Relaxed structures from a DFT study of Y in place of Al at the 180° domain wall on (10-10) in wurtzite AlN

They can include metastable forms and reference structures, such as a clean host or a free molecule. Learned potentials proposed many of the starting structures, and made any amorphous part.

The defect with the wall at one place (Al107N108Y), relaxed in r2SCAN+rVV10:
216
Lattice="9.6921 0 0 0 9.6836 0 0.0002 1.6141 25.2301" pbc="T T T"
N 2.693 2.331 0.976
Al 4.628 2.331 0.984
N 7.538 2.332 0.98
Al 9.473 2.33 0.989
N 2.695 5.559 0.982
Al 4.629 5.559 0.989
N 7.536 5.559 0.989
Al 9.471 5.559 1.001
N 2.693 8.787 0.977
Al 4.628 8.787 0.985
N 7.538 8.787 0.981
Al 9.473 8.788 0.989
N 0.285 0.718 1.896
Al 2.186 0.718 1.883
N 5.13 0.718 1.893
Al 7.031 0.718 1.885
N 0.285 3.943 1.9
Al 2.186 3.944 1.885
N 5.13 3.943 1.895
Al 7.03 3.944 1.888
N 0.285 7.175 1.9
Al 2.186 7.174 1.885
N 5.13 7.175 1.895
Al 7.03 7.175 1.888
N 2.704 0.718 3.75
Al 4.608 0.718 3.757
N 7.55 0.718 3.751
Al 9.454 0.718 3.758
N 2.705 3.944 3.751
Al 4.608 3.944 3.758
N 7.55 3.944 3.753
Al 9.454 3.944 3.76
N 2.704 7.174 3.751
Al 4.608 7.174 3.758
N 7.55 7.174 3.753
Al 9.454 7.174 3.76
N 0.281 2.33 4.681
Al 2.186 2.331 4.673
N 5.127 2.331 4.68
Al 7.031 2.331 4.674
N 0.281 5.559 4.678
Al 2.185 5.559 4.672
N 5.127 5.559 4.678
Al 7.031 5.559 4.673
N 0.281 8.788 4.679
Al 2.185 8.788 4.672
N 5.127 8.788 4.679
Al 7.031 8.788 4.673
N 2.708 2.331 6.536
Al 4.609 2.331 6.547
N 7.554 2.331 6.537
Al 9.455 2.331 6.546
N 2.709 5.558 6.534
Al 4.609 5.558 6.545
N 7.554 5.559 6.535
Al 9.455 5.559 6.543
N 2.709 8.788 6.534
Al 4.609 8.788 6.545
N 7.554 8.788 6.535
Al 9.455 8.788 6.544
N 0.271 0.717 7.449
Al 2.205 0.717 7.444
Al 7.05 0.717 7.445
N 0.271 3.946 7.448
Al 2.205 3.945 7.443
Al 7.05 3.945 7.444
N 0.273 7.173 7.442
Al 2.208 7.173 7.439
N 5.114 7.173 7.448
Al 7.049 7.173 7.441
N 5.116 0.718 7.452
N 5.116 3.945 7.452
Al 0.367 0.716 9.379
N 2.303 0.717 9.376
Al 5.214 0.717 9.384
N 7.148 0.717 9.377
Al 0.367 3.947 9.378
N 2.303 3.946 9.376
Al 5.214 3.946 9.384
N 7.148 3.946 9.376
Al 0.37 7.173 9.368
N 2.305 7.173 9.37
Al 5.213 7.173 9.38
N 7.145 7.173 9.37
Al 2.809 2.332 10.282
N 4.711 2.332 10.294
Al 7.656 2.331 10.28
N 9.556 2.332 10.281
Al 2.811 5.561 10.279
N 4.71 5.561 10.291
Al 7.654 5.563 10.277
N 9.556 5.567 10.277
Al 2.811 8.785 10.28
N 4.71 8.785 10.291
Al 7.654 8.783 10.277
N 9.556 8.78 10.277
Al 0.384 2.331 12.14
N 2.289 2.331 12.15
Al 0.392 5.574 12.133
N 2.295 5.565 12.148
N 7.132 5.567 12.142
Al 0.392 8.773 12.133
N 2.295 8.781 12.148
N 7.132 8.779 12.142
Al 5.236 2.332 12.156
N 7.14 2.331 12.152
Al 5.231 5.564 12.153
Al 5.231 8.783 12.153
N 9.561 3.972 13.026
N 9.561 10.374 13.026
Al 2.809 3.947 13.072
N 4.711 3.948 13.075
Al 7.656 3.958 13.063
Al 2.808 7.173 13.086
N 4.714 7.173 13.09
Al 7.652 7.173 13.08
N 9.561 7.173 13.083
Al 2.809 10.399 13.072
N 4.711 10.398 13.075
Al 7.656 10.388 13.063
N 2.302 3.943 14.944
Al 0.387 3.96 14.869
Al 5.229 3.967 14.935
N 7.12 3.979 14.921
N 7.143 7.173 14.949
Al 0.387 10.387 14.869
N 2.302 10.403 14.944
Al 5.229 10.38 14.935
N 7.12 10.368 14.921
Al 0.382 7.173 14.953
N 2.285 7.173 14.953
Al 5.233 7.173 14.953
N 9.478 2.332 15.584
Al 7.602 2.332 15.78
Al 2.868 2.331 15.87
N 4.777 2.331 15.87
N 9.569 5.547 15.894
Al 2.801 5.56 15.888
N 4.706 5.565 15.888
Al 7.657 5.562 15.885
Al 2.801 8.787 15.888
N 4.706 8.782 15.888
Al 7.657 8.784 15.885
N 9.569 8.799 15.894
Y 0.229 2.331 17.744
N 7.119 5.586 17.742
N 7.119 8.76 17.742
N 2.473 2.332 17.755
Al 5.258 2.332 17.758
N 7.237 2.332 17.753
Al 0.391 5.605 17.787
N 2.305 5.556 17.762
Al 5.229 5.578 17.751
Al 0.391 8.742 17.787
N 2.305 8.791 17.762
Al 5.229 8.769 17.751
Al 2.87 3.955 18.703
N 4.777 3.958 18.707
Al 7.604 4.025 18.747
Al 2.811 7.173 18.705
N 4.71 7.173 18.704
Al 7.661 7.173 18.694
N 9.565 7.173 18.708
Al 7.604 10.322 18.747
Al 2.87 10.391 18.703
N 4.777 10.388 18.707
N 9.482 4.177 18.847
N 9.482 10.169 18.847
Al 5.23 3.95 20.594
Al 0.387 3.999 20.621
N 2.304 3.952 20.564
N 7.122 3.952 20.607
Al 0.379 7.173 20.584
N 2.288 7.173 20.567
Al 5.236 7.173 20.569
N 7.145 7.173 20.566
Al 0.387 10.348 20.621
N 2.304 10.395 20.564
Al 5.23 10.397 20.594
N 7.121 10.394 20.607
Al 2.805 2.332 21.496
N 4.707 2.332 21.507
Al 7.661 2.332 21.505
N 9.57 2.332 21.499
Al 2.813 5.567 21.503
N 4.714 5.568 21.509
Al 7.661 5.567 21.518
Al 2.813 8.78 21.503
N 4.714 8.779 21.509
Al 7.661 8.779 21.518
N 9.563 5.585 21.558
N 9.563 8.762 21.558
Al 0.386 2.332 23.378
N 2.287 2.332 23.361
Al 5.234 2.332 23.374
N 7.137 2.332 23.368
Al 0.392 5.569 23.402
N 2.293 5.561 23.369
Al 5.232 5.562 23.379
N 7.131 5.564 23.376
Al 0.392 8.777 23.402
N 2.293 8.785 23.369
Al 5.232 8.784 23.379
N 7.131 8.783 23.376
Al 2.793 3.944 24.274
N 4.727 3.945 24.281
Al 7.638 3.946 24.278
N 9.574 3.945 24.288
Al 2.796 7.173 24.281
N 4.727 7.173 24.288
Al 7.638 7.173 24.289
N 9.575 7.173 24.311
Al 2.793 10.402 24.274
N 4.727 10.402 24.281
Al 7.638 10.4 24.278
N 9.574 10.402 24.288

The defect with the wall at one place (Al107N108Y), relaxed in r2SCAN+rVV10:
216
Lattice="9.6921 0 0 0 9.6836 0 0.0002 1.6141 25.2301" pbc="T T T"
Al 9.485 2.331 0.95
N 2.709 2.331 0.951
Al 4.642 2.331 0.961
N 7.55 2.331 0.952
N 2.707 5.558 0.958
Al 4.641 5.558 0.965
N 7.552 5.558 0.957
Al 9.487 5.557 0.96
N 2.707 8.787 0.958
Al 4.641 8.787 0.965
N 7.552 8.787 0.957
Al 9.487 8.788 0.96
N 0.298 0.724 1.858
Al 2.2 0.721 1.858
N 5.144 0.719 1.872
Al 7.043 0.719 1.861
N 0.298 3.937 1.859
Al 2.2 3.941 1.859
N 5.144 3.943 1.872
Al 7.043 3.943 1.861
N 0.299 7.173 1.862
Al 2.199 7.173 1.861
N 5.143 7.173 1.875
Al 7.045 7.173 1.863
N 2.722 0.725 3.723
Al 4.623 0.721 3.734
N 7.559 0.723 3.729
Al 9.463 0.732 3.714
N 2.722 3.937 3.723
Al 4.624 3.94 3.734
N 7.559 3.939 3.729
Al 9.463 3.93 3.714
N 2.714 7.173 3.733
Al 4.619 7.173 3.738
N 7.566 7.173 3.731
Al 9.471 7.173 3.721
N 0.293 5.532 4.607
Al 2.199 5.546 4.644
N 0.293 8.813 4.607
Al 2.199 8.8 4.644
N 0.294 2.331 4.664
Al 2.202 2.331 4.661
N 5.14 2.331 4.671
Al 7.046 2.331 4.667
N 5.143 5.556 4.657
Al 7.045 5.557 4.653
N 5.143 8.789 4.657
Al 7.045 8.788 4.653
N 2.712 2.331 6.53
Al 4.621 2.331 6.534
N 7.569 2.331 6.534
Al 9.473 2.331 6.534
N 2.735 5.525 6.502
Al 4.626 5.537 6.517
Al 9.467 5.545 6.451
N 7.553 5.561 6.525
N 2.735 8.82 6.502
Al 4.626 8.808 6.517
N 7.553 8.784 6.525
Al 9.467 8.801 6.451
N 0.376 7.173 7.165
Al 2.253 7.173 7.361
N 0.286 0.705 7.475
Al 2.198 0.72 7.466
N 5.149 0.722 7.469
Al 7.053 0.717 7.469
Al 2.198 3.942 7.466
N 5.149 3.939 7.469
Al 7.053 3.944 7.469
N 0.286 3.957 7.475
N 5.078 7.173 7.451
Al 6.986 7.173 7.451
N 2.735 0.744 9.323
Al 4.626 0.736 9.332
N 7.549 0.713 9.343
N 2.735 3.918 9.323
Al 4.626 3.926 9.332
N 7.549 3.948 9.343
N 2.618 7.173 9.334
Al 4.596 7.173 9.339
N 7.381 7.173 9.336
Y 9.626 7.173 9.326
Al 9.463 0.762 9.368
Al 9.463 3.9 9.368
N 0.289 2.331 10.289
Al 2.193 2.331 10.275
N 5.145 2.331 10.286
Al 7.043 2.331 10.286
Al 2.25 5.479 10.328
N 5.077 5.546 10.289
Al 6.985 5.549 10.284
N 5.077 8.799 10.289
Al 6.985 8.796 10.284
Al 2.25 8.866 10.328
N 0.373 5.327 10.428
N 0.373 9.019 10.428
N 2.71 2.331 12.147
N 7.567 2.331 12.149
N 7.551 5.552 12.146
N 7.551 8.793 12.146
Al 4.619 2.331 12.15
Al 9.476 2.331 12.166
Al 9.467 5.505 12.202
N 2.733 5.552 12.188
Al 4.625 5.554 12.175
N 2.733 8.793 12.188
Al 4.625 8.791 12.175
Al 9.467 8.84 12.202
N 0.292 3.919 13.139
Al 2.194 3.937 13.099
N 5.141 3.937 13.09
Al 7.041 3.937 13.084
N 0.285 7.173 13.08
Al 2.194 7.173 13.086
N 5.148 7.173 13.088
Al 7.049 7.173 13.077
N 0.292 10.426 13.139
Al 2.194 10.408 13.099
N 5.141 10.409 13.09
Al 7.041 10.408 13.084
N 2.718 7.173 14.949
N 7.568 7.173 14.943
N 2.723 3.94 14.957
Al 4.623 3.942 14.96
N 7.561 3.943 14.95
Al 9.463 3.935 14.983
Al 4.62 7.173 14.955
Al 9.468 7.173 14.959
N 2.723 10.405 14.957
Al 4.623 10.403 14.96
N 7.561 10.402 14.95
Al 9.463 10.41 14.983
N 0.28 2.331 15.893
Al 2.217 2.331 15.87
N 5.128 2.331 15.869
Al 7.058 2.331 15.862
N 0.281 5.559 15.869
Al 2.217 5.558 15.86
N 5.128 5.56 15.862
Al 7.062 5.56 15.855
N 0.281 8.786 15.869
Al 2.217 8.788 15.859
N 5.128 8.786 15.862
Al 7.062 8.786 15.855
Al 0.384 2.331 17.812
N 2.318 2.331 17.8
Al 5.225 2.331 17.8
N 7.16 2.331 17.793
Al 0.381 5.56 17.8
N 2.316 5.559 17.792
Al 5.227 5.559 17.796
N 7.161 5.559 17.788
Al 0.381 8.786 17.8
N 2.316 8.787 17.792
Al 5.227 8.786 17.795
N 7.161 8.786 17.788
Al 2.824 3.946 18.699
N 4.724 3.946 18.707
Al 7.668 3.946 18.696
N 9.569 3.947 18.711
Al 2.823 7.173 18.696
N 4.724 7.173 18.705
Al 7.668 7.173 18.694
N 9.569 7.173 18.708
Al 2.824 10.399 18.699
N 4.724 10.399 18.707
Al 7.668 10.4 18.696
N 9.569 10.398 18.711
Al 0.4 3.946 20.571
N 2.304 3.946 20.565
Al 5.246 3.945 20.569
N 7.15 3.945 20.563
Al 0.4 7.173 20.569
N 2.304 7.173 20.562
Al 5.246 7.173 20.568
N 7.15 7.173 20.561
Al 0.4 10.399 20.571
N 2.304 10.399 20.565
Al 5.246 10.399 20.569
N 7.15 10.4 20.562
Al 2.823 2.33 21.484
N 4.727 2.33 21.489
Al 7.669 2.33 21.483
N 9.573 2.33 21.489
Al 2.823 5.56 21.484
N 4.727 5.56 21.49
Al 7.669 5.56 21.483
N 9.573 5.56 21.49
Al 2.823 8.786 21.485
N 4.727 8.786 21.491
Al 7.669 8.786 21.484
N 9.573 8.786 21.492
N 2.301 2.33 23.346
N 7.146 2.33 23.345
N 2.301 5.559 23.347
N 7.146 5.56 23.345
N 2.301 8.786 23.348
N 7.146 8.786 23.347
Al 0.4 2.33 23.355
Al 5.246 2.33 23.356
Al 0.4 5.559 23.355
Al 5.246 5.56 23.356
Al 0.4 8.786 23.357
Al 5.246 8.786 23.358
Al 2.806 3.945 24.252
N 4.74 3.945 24.259
Al 7.647 3.945 24.25
N 9.582 3.945 24.253
Al 2.805 7.173 24.256
N 4.739 7.173 24.263
Al 7.649 7.173 24.255
N 9.584 7.172 24.26
Al 2.804 10.401 24.256
N 4.739 10.4 24.263
Al 7.649 10.401 24.254
N 9.584 10.401 24.259

The defect with the wall at one place (Al107N108Y), relaxed in r2SCAN+rVV10:
216
Lattice="9.6921 0 0 0 9.6836 0 0.0002 1.6141 25.2301" pbc="T T T"
N 2.695 2.331 0.961
Al 4.629 2.331 0.967
N 7.54 2.331 0.961
Al 9.475 2.331 0.966
N 2.695 5.56 0.961
Al 4.629 5.56 0.968
N 7.54 5.56 0.962
Al 9.475 5.561 0.967
N 2.695 8.787 0.963
Al 4.629 8.787 0.969
N 7.54 8.787 0.963
Al 9.475 8.787 0.969
N 0.287 0.718 1.875
Al 2.187 0.718 1.866
N 5.133 0.718 1.877
Al 7.033 0.718 1.867
N 0.287 3.946 1.869
Al 2.188 3.946 1.863
N 5.133 3.946 1.874
Al 7.032 3.946 1.863
N 0.287 7.173 1.876
Al 2.187 7.173 1.867
N 5.133 7.173 1.878
Al 7.033 7.173 1.868
N 2.707 0.719 3.733
Al 4.611 0.718 3.74
N 7.553 0.718 3.735
Al 9.457 0.719 3.737
N 2.708 3.946 3.728
Al 4.611 3.946 3.736
N 7.552 3.946 3.728
Al 9.456 3.946 3.728
N 2.707 7.173 3.734
Al 4.611 7.173 3.74
N 7.553 7.173 3.735
Al 9.457 7.172 3.738
N 0.284 2.339 4.649
N 0.284 5.553 4.65
Al 2.189 2.336 4.652
N 5.13 2.334 4.66
Al 7.033 2.334 4.652
Al 2.189 5.555 4.652
N 5.13 5.557 4.66
Al 7.033 5.557 4.652
N 0.281 8.787 4.656
Al 2.185 8.787 4.652
N 5.133 8.787 4.661
Al 7.037 8.787 4.658
N 2.715 2.343 6.515
Al 4.612 2.34 6.527
N 7.554 2.336 6.515
Al 9.457 2.341 6.511
N 2.715 5.548 6.515
Al 9.457 5.55 6.511
Al 4.612 5.551 6.527
N 7.554 5.555 6.515
N 2.714 8.787 6.511
Al 4.61 8.787 6.523
N 7.556 8.787 6.529
Al 9.462 8.787 6.527
N 0.295 0.741 7.385
Al 2.226 0.723 7.414
N 5.104 0.721 7.43
Al 7.039 0.728 7.423
N 0.266 3.946 7.442
Al 2.202 3.946 7.437
N 5.122 3.946 7.447
Al 7.056 3.946 7.438
N 0.295 7.151 7.386
Al 2.226 7.168 7.414
N 5.104 7.17 7.43
Al 7.039 7.164 7.423
Al 0.364 0.735 9.295
Al 0.364 7.157 9.295
N 2.312 0.716 9.361
Al 5.202 0.739 9.366
N 7.118 0.753 9.353
Al 0.359 3.946 9.383
N 2.29 3.946 9.376
Al 5.215 3.946 9.383
N 7.154 3.946 9.375
N 7.118 7.139 9.353
N 2.312 7.176 9.361
Al 5.202 7.152 9.366
N 9.467 8.787 9.984
Al 7.599 8.787 10.18
Al 2.798 2.333 10.289
N 4.698 2.339 10.3
Al 7.653 2.334 10.291
N 9.561 2.318 10.306
Al 2.798 5.559 10.289
N 4.698 5.552 10.3
Al 7.653 5.557 10.291
N 9.561 5.573 10.306
Al 2.863 8.787 10.269
N 4.766 8.787 10.281
Y 0.224 8.788 12.149
N 2.301 2.328 12.17
Al 0.39 2.376 12.2
Al 5.226 2.35 12.165
N 7.115 2.359 12.153
Al 0.39 5.515 12.2
Al 5.226 5.541 12.165
N 7.115 5.533 12.153
N 2.301 5.563 12.17
N 2.467 8.787 12.162
Al 5.256 8.787 12.169
N 7.232 8.787 12.162
Al 2.807 3.946 13.113
N 4.706 3.946 13.114
Al 7.656 3.946 13.104
N 9.561 3.946 13.117
Al 2.864 7.165 13.111
N 4.772 7.161 13.116
Al 2.864 10.41 13.111
N 4.772 10.414 13.116
Al 7.6 7.095 13.155
Al 7.6 10.48 13.155
N 9.479 0.947 13.256
N 9.479 6.944 13.256
Al 0.376 3.946 14.992
N 2.284 3.946 14.976
Al 5.233 3.946 14.978
N 7.141 3.946 14.976
Al 0.385 7.121 15.028
N 2.3 7.167 14.974
Al 5.226 7.169 15.001
N 7.118 7.167 15.016
N 2.3 10.408 14.974
Al 5.226 10.406 15.001
N 7.118 10.408 15.016
Al 0.385 10.454 15.029
Al 2.808 2.339 15.916
N 4.71 2.34 15.918
Al 7.655 2.339 15.931
Al 2.808 5.552 15.916
N 4.71 5.551 15.918
Al 7.655 5.552 15.931
Al 2.8 8.787 15.91
N 4.704 8.787 15.915
Al 7.656 8.788 15.918
N 9.566 8.787 15.908
N 9.559 2.357 15.965
N 9.559 5.535 15.965
Al 0.388 2.342 17.803
N 2.294 2.334 17.782
Al 5.228 2.335 17.781
N 7.132 2.336 17.788
Al 0.388 5.55 17.803
N 2.294 5.558 17.782
Al 5.228 5.557 17.781
N 7.132 5.555 17.788
Al 0.383 8.787 17.78
N 2.288 8.787 17.774
Al 5.231 8.787 17.776
N 7.138 8.787 17.78
Al 2.811 3.946 18.712
N 4.713 3.946 18.712
Al 7.653 3.946 18.718
N 9.559 3.946 18.733
Al 2.808 7.175 18.705
N 4.713 7.175 18.705
Al 7.653 7.173 18.708
N 9.559 7.174 18.712
Al 2.808 10.4 18.705
N 4.713 10.4 18.705
Al 7.653 10.403 18.708
N 9.559 10.401 18.712
Al 0.386 3.946 20.583
N 2.292 3.946 20.573
Al 5.23 3.946 20.573
N 7.135 3.946 20.576
Al 0.385 7.175 20.572
N 2.291 7.174 20.567
Al 5.231 7.174 20.568
N 7.136 7.174 20.569
Al 0.385 10.4 20.572
N 2.291 10.401 20.567
Al 5.231 10.401 20.568
N 7.136 10.402 20.569
Al 2.812 2.33 21.492
N 4.714 2.33 21.496
Al 7.657 2.331 21.494
N 9.56 2.329 21.501
Al 2.812 5.561 21.492
N 4.714 5.561 21.496
Al 7.657 5.561 21.494
N 9.56 5.562 21.501
Al 2.811 8.788 21.49
N 4.714 8.788 21.494
Al 7.657 8.788 21.491
N 9.56 8.788 21.497
Al 0.388 2.33 23.364
N 2.289 2.331 23.353
Al 5.233 2.331 23.362
N 7.134 2.331 23.354
Al 0.388 5.561 23.364
N 2.288 5.56 23.353
Al 5.233 5.56 23.362
N 7.134 5.56 23.354
Al 0.387 8.788 23.362
N 2.288 8.788 23.352
Al 5.233 8.788 23.361
N 7.134 8.788 23.352
Al 2.792 3.946 24.26
N 4.727 3.946 24.266
Al 7.638 3.945 24.26
N 9.572 3.945 24.266
Al 2.793 7.174 24.26
N 4.727 7.174 24.266
Al 7.638 7.175 24.261
N 9.572 7.175 24.267
Al 2.793 10.401 24.261
N 4.727 10.401 24.268
Al 7.638 10.401 24.262
N 9.572 10.401 24.269

The defect with the wall at one place (Al107N108Y), relaxed in r2SCAN+rVV10:
216
Lattice="9.6921 0 0 0 9.6836 0 0.0002 1.6141 25.2301" pbc="T T T"
N 2.696 2.331 0.961
Al 4.63 2.331 0.968
N 7.541 2.331 0.962
Al 9.476 2.331 0.965
N 2.696 5.56 0.962
Al 4.63 5.56 0.968
N 7.541 5.56 0.962
Al 9.476 5.56 0.966
N 2.696 8.787 0.963
Al 4.631 8.787 0.97
N 7.542 8.787 0.964
Al 9.476 8.787 0.969
N 0.289 0.718 1.874
Al 2.19 0.718 1.868
N 5.135 0.718 1.878
Al 7.036 0.718 1.869
N 0.29 3.946 1.868
Al 2.191 3.946 1.865
N 5.135 3.946 1.875
Al 7.034 3.946 1.865
N 0.289 7.173 1.874
Al 2.19 7.173 1.868
N 5.135 7.173 1.879
Al 7.035 7.173 1.869
N 2.711 0.718 3.734
Al 4.614 0.718 3.741
N 7.556 0.718 3.735
Al 9.461 0.72 3.734
N 2.713 3.946 3.728
Al 4.614 3.946 3.737
N 7.555 3.946 3.73
Al 9.459 3.946 3.724
N 2.711 7.173 3.734
Al 4.614 7.173 3.741
N 7.556 7.172 3.735
Al 9.461 7.171 3.735
N 0.289 2.34 4.647
N 0.289 5.551 4.647
Al 2.196 2.335 4.657
N 5.135 2.333 4.663
Al 7.038 2.334 4.658
Al 2.196 5.556 4.657
N 5.135 5.558 4.663
Al 7.038 5.557 4.658
N 0.29 8.787 4.651
Al 2.195 8.787 4.658
N 5.136 8.787 4.665
Al 7.042 8.787 4.661
N 2.719 2.339 6.518
Al 4.622 2.335 6.526
N 7.556 2.338 6.52
Al 9.463 2.347 6.502
Al 9.463 5.544 6.502
N 2.719 5.552 6.518
Al 4.622 5.556 6.527
N 7.556 5.553 6.52
N 2.714 8.787 6.522
Al 4.62 8.787 6.527
N 7.564 8.787 6.525
Al 9.472 8.787 6.51
N 0.295 0.746 7.395
Al 2.199 0.727 7.436
Al 7.041 0.722 7.441
N 0.295 7.145 7.395
Al 2.199 7.164 7.436
Al 7.041 7.169 7.441
N 5.141 0.718 7.453
N 0.288 3.946 7.456
Al 2.194 3.946 7.452
N 5.136 3.946 7.463
Al 7.04 3.946 7.457
N 5.141 7.173 7.453
Al 9.472 0.741 9.239
Al 9.472 7.15 9.239
N 2.739 0.735 9.297
Al 4.631 0.728 9.323
N 7.564 0.728 9.311
N 2.708 3.946 9.322
Al 4.61 3.945 9.329
N 7.565 3.946 9.325
Al 9.468 3.946 9.334
N 2.739 7.156 9.297
Al 4.631 7.163 9.323
N 7.564 7.163 9.311
N 0.344 8.787 9.947
Al 2.215 2.326 10.237
N 5.119 2.336 10.243
Al 7.054 2.337 10.243
Al 2.215 5.565 10.237
N 5.119 5.555 10.243
Al 7.054 5.554 10.243
Al 2.247 8.787 10.171
N 5.147 8.787 10.245
Al 7.056 8.787 10.206
N 0.279 2.32 10.25
N 0.279 5.571 10.25
Y 0.109 8.787 12.142
N 2.422 8.787 12.12
N 2.317 2.332 12.178
Al 5.197 2.348 12.182
Al 0.379 2.379 12.213
N 7.114 2.36 12.178
Al 0.379 5.512 12.213
Al 5.197 5.543 12.182
N 7.114 5.531 12.178
N 2.317 5.559 12.178
Al 5.212 8.787 12.184
N 7.239 8.787 12.193
Al 2.806 3.946 13.108
N 4.698 3.946 13.118
Al 7.655 3.946 13.102
N 9.555 3.946 13.117
Al 2.836 7.178 13.085
N 4.747 7.168 13.116
Al 2.836 10.396 13.085
N 4.747 10.407 13.116
Al 7.59 7.079 13.171
Al 7.59 10.496 13.171
N 9.47 0.957 13.261
N 9.47 6.934 13.261
Al 0.37 3.946 14.996
N 2.277 3.946 14.974
Al 5.228 3.946 14.982
N 7.136 3.946 14.979
Al 0.381 7.122 15.03
N 2.292 7.17 14.967
Al 5.209 7.17 15.003
N 7.102 7.165 15.022
N 2.292 10.405 14.966
Al 5.209 10.405 15.003
N 7.102 10.41 15.022
Al 0.381 10.453 15.03
Al 2.799 2.338 15.911
N 4.701 2.34 15.917
Al 7.647 2.34 15.935
Al 2.799 5.553 15.911
N 4.701 5.551 15.917
Al 7.647 5.551 15.935
Al 2.789 8.787 15.906
N 4.693 8.787 15.917
Al 7.644 8.787 15.92
N 9.555 8.787 15.907
N 9.552 2.356 15.967
N 9.552 5.535 15.967
Al 0.382 2.341 17.804
N 2.288 2.333 17.78
Al 5.22 2.334 17.782
N 7.124 2.336 17.79
Al 0.382 5.55 17.804
N 2.288 5.558 17.78
Al 5.22 5.557 17.782
N 7.124 5.555 17.79
Al 0.375 8.787 17.779
N 2.28 8.787 17.772
Al 5.223 8.787 17.777
N 7.13 8.787 17.782
Al 2.805 3.946 18.71
N 4.707 3.946 18.712
Al 7.647 3.946 18.72
N 9.553 3.946 18.734
Al 2.802 7.175 18.704
N 4.707 7.175 18.706
Al 7.647 7.172 18.709
N 9.553 7.174 18.712
Al 2.802 10.4 18.704
N 4.707 10.4 18.705
Al 7.647 10.403 18.709
N 9.553 10.401 18.712
Al 0.382 3.946 20.583
N 2.288 3.946 20.572
Al 5.226 3.946 20.573
N 7.13 3.946 20.577
Al 0.38 7.175 20.572
N 2.287 7.174 20.566
Al 5.226 7.174 20.568
N 7.132 7.173 20.57
Al 0.38 10.4 20.572
N 2.287 10.401 20.566
Al 5.226 10.401 20.568
N 7.132 10.401 20.57
Al 2.808 2.33 21.492
N 4.71 2.33 21.496
Al 7.653 2.331 21.494
N 9.557 2.329 21.501
Al 2.808 5.561 21.492
N 4.71 5.561 21.496
Al 7.653 5.561 21.494
N 9.557 5.562 21.501
Al 2.808 8.788 21.49
N 4.711 8.787 21.495
Al 7.653 8.788 21.492
N 9.556 8.788 21.498
Al 0.386 2.33 23.364
N 2.287 2.331 23.354
Al 5.231 2.331 23.362
N 7.132 2.331 23.355
Al 0.386 5.561 23.364
N 2.287 5.56 23.354
Al 5.231 5.56 23.362
N 7.132 5.56 23.355
Al 0.386 8.788 23.362
N 2.287 8.788 23.352
Al 5.231 8.788 23.361
N 7.132 8.788 23.353
Al 2.792 3.945 24.261
N 4.726 3.945 24.266
Al 7.636 3.945 24.261
N 9.571 3.945 24.266
Al 2.792 7.174 24.261
N 4.726 7.174 24.267
Al 7.636 7.174 24.261
N 9.571 7.175 24.267
Al 2.792 10.401 24.262
N 4.726 10.401 24.268
Al 7.637 10.401 24.262
N 9.571 10.401 24.268
